Relaxed surfaces of PbDy3B (Pm-3m)

Miller indices refer to the conventional cell with roughly a = 5.0 Å. A slab's termination, or an adsorbate's site, needn't be the most stable one. Unless it was free, the lattice is the bulk crystal's, which may come from another functional.

A (100) slab (3 B, 9 Dy and 3 Pb atoms), relaxed in r2SCAN with the first 5 atoms held:
15
Lattice="5.0193 0 0 0 5.0193 0 0 0 27.8883" pbc="T T F"
Pb 0 0 12.689
Dy 2.51 2.51 12.689
Dy 2.51 0 15.199
Dy 0 2.51 15.199
B 2.51 2.51 15.199
Dy 2.51 2.51 7.665
Pb 0 0 7.949
Dy 2.51 0 10.133
Dy 0 2.51 10.133
B 2.51 2.51 10.121
Dy 2.51 2.51 17.747
Pb 0 0 17.753
Dy 2.51 0 20.233
Dy 0 2.51 20.233
B 2.51 2.51 20.198

A (110) slab (4 B, 12 Dy and 4 Pb atoms), relaxed in r2SCAN:
20
Lattice="5.0193 0 0 0 7.0984 0 0 0 29.5367" pbc="T T F"
Dy 2.51 2.222 8.191
B 2.51 0.155 9.376
Dy 0 7.021 9.438
Pb 0 3.356 9.698
Dy 2.51 5.072 10.946
Dy 2.51 1.528 11.441
B 2.51 3.578 13.006
Pb 0 7.049 12.976
Dy 0 3.51 13.05
Dy 2.51 5.54 14.534
Dy 2.51 1.991 15.003
B 2.51 0.029 16.531
Dy 0 7.059 16.487
Pb 0 3.5 16.561
Dy 2.51 5.077 18.096
Dy 2.51 1.522 18.591
Pb 0 6.905 19.839
Dy 0 3.472 20.099
B 2.51 3.704 20.161
Dy 2.51 5.771 21.346

A (310) slab (14 B, 42 Dy and 14 Pb atoms), relaxed in r2SCAN:
70
Lattice="10.0386 0 0 0 15.8724 0 0 0 26.4507" pbc="T T F"
Dy 2.51 12.737 7.858
Dy 2.51 5.714 8.089
B 7.529 3.08 8.537
Dy 5.066 3.345 8.534
Dy 9.992 3.345 8.534
B 2.51 3.364 8.47
Pb 0.082 11.036 8.79
Pb 4.938 11.036 8.79
Dy 2.51 0.882 9.32
Dy 7.529 8.731 9.29
Dy 7.529 0.886 9.444
Dy 2.51 8.884 9.353
Dy 5.045 14.171 9.946
Dy 10.012 14.171 9.946
B 2.51 14.26 9.855
B 7.529 14.368 10.06
Pb 0.103 6.383 10.175
Pb 4.917 6.383 10.175
Dy 7.529 11.874 10.566
Dy 7.529 4.316 10.652
Dy 2.51 3.961 10.926
Dy 2.51 11.899 11.018
Pb 0.039 1.576 11.567
Pb 4.98 1.576 11.567
B 7.529 9.529 11.608
B 2.51 9.486 11.696
Dy 5.022 9.531 11.679
Dy 10.036 9.531 11.679
Dy 7.529 7.197 12.442
Dy 2.51 15.004 12.423
Dy 7.529 14.998 12.383
Dy 2.51 7.154 12.602
Dy 0 4.762 13.225
Dy 5.019 4.762 13.225
B 7.529 4.765 13.16
Pb 0 12.698 13.225
Pb 5.019 12.698 13.225
B 2.51 4.759 13.291
Dy 7.529 2.37 13.848
Dy 2.51 2.327 14.009
Dy 7.529 10.392 14.028
Dy 2.51 10.398 14.068
B 7.529 0.037 14.755
Dy 0.002 15.865 14.772
B 2.51 15.867 14.843
Dy 5.017 15.865 14.772
Pb 5.058 7.948 14.883
Pb 9.999 7.948 14.883
Dy 7.529 13.497 15.433
Dy 7.529 5.563 15.525
Dy 2.51 5.208 15.798
Dy 2.51 13.522 15.884
Pb 5.122 3.141 16.276
Pb 9.936 3.141 16.276
B 2.51 11.028 16.391
Dy 0.026 11.225 16.504
Dy 4.993 11.225 16.504
B 7.529 11.136 16.596
Dy 2.51 8.637 17.006
Dy 7.529 0.639 17.097
Dy 7.529 8.641 17.131
Dy 2.51 0.793 17.161
Pb 5.101 14.36 17.66
Pb 9.957 14.36 17.66
Dy 0.046 6.179 17.917
Dy 4.973 6.179 17.917
B 2.51 6.443 17.913
B 7.529 6.159 17.98
Dy 7.529 3.81 18.362
Dy 7.529 12.659 18.592

A (210) slab (12 B, 36 Dy and 12 Pb atoms), relaxed in r2SCAN:
60
Lattice="10.0386 0 0 0 11.2235 0 0 0 28.8082" pbc="T T F"
Dy 2.475 5.822 8.081
Pb 10.022 11.142 8.1
Dy 9.994 3.125 8.496
B 2.487 3.594 8.754
B 7.522 3.339 8.865
Dy 5.053 3.582 8.873
Dy 7.901 8.86 8.867
Dy 2.202 9.038 8.887
Dy 2.476 1.155 9.816
Dy 7.542 1.145 9.87
Pb 4.94 6.774 9.988
Pb 0.095 6.791 10.121
Dy 7.68 4.653 10.856
Dy 5.015 10.028 10.994
B 2.524 10.137 11.008
B 7.524 10.053 10.958
Dy 2.369 4.405 11.109
Dy 0.008 10.167 11.211
Pb 5.006 2.239 12.1
Pb 0.006 2.246 12.2
Dy 2.523 7.868 12.223
Dy 7.516 7.864 12.175
Dy 7.499 0.016 13.24
Dy 5.018 5.572 13.222
Dy 2.542 0.065 13.279
Dy 0.002 5.604 13.327
B 2.514 5.613 13.333
B 7.531 5.604 13.272
Dy 7.532 3.336 14.287
Pb 0.005 8.977 14.447
Pb 5.024 8.98 14.361
Dy 2.513 3.399 14.521
B 2.511 1.13 15.536
Dy 5.021 1.13 15.481
B 7.533 1.121 15.476
Dy 7.562 6.67 15.529
Dy 10.038 1.162 15.586
Dy 2.479 6.718 15.568
Pb 5.025 4.488 16.608
Dy 2.496 10.094 16.633
Dy 7.542 10.089 16.586
Pb 10.026 4.495 16.708
Dy 5.027 7.791 17.597
Dy 7.389 2.329 17.699
B 7.544 7.821 17.8
Dy 10.034 7.929 17.814
B 2.504 7.905 17.85
Dy 2.661 2.081 17.952
Pb 5.114 11.166 18.687
Pb 9.959 11.183 18.82
Dy 2.522 5.589 18.939
Dy 7.495 5.579 18.992
Dy 0.033 3.152 19.935
B 2.502 3.395 19.943
Dy 7.222 8.919 19.921
Dy 2.881 9.097 19.941
B 7.506 3.14 20.054
Dy 4.975 3.609 20.312
Dy 7.494 0.912 20.727
Pb 5.003 6.816 20.709
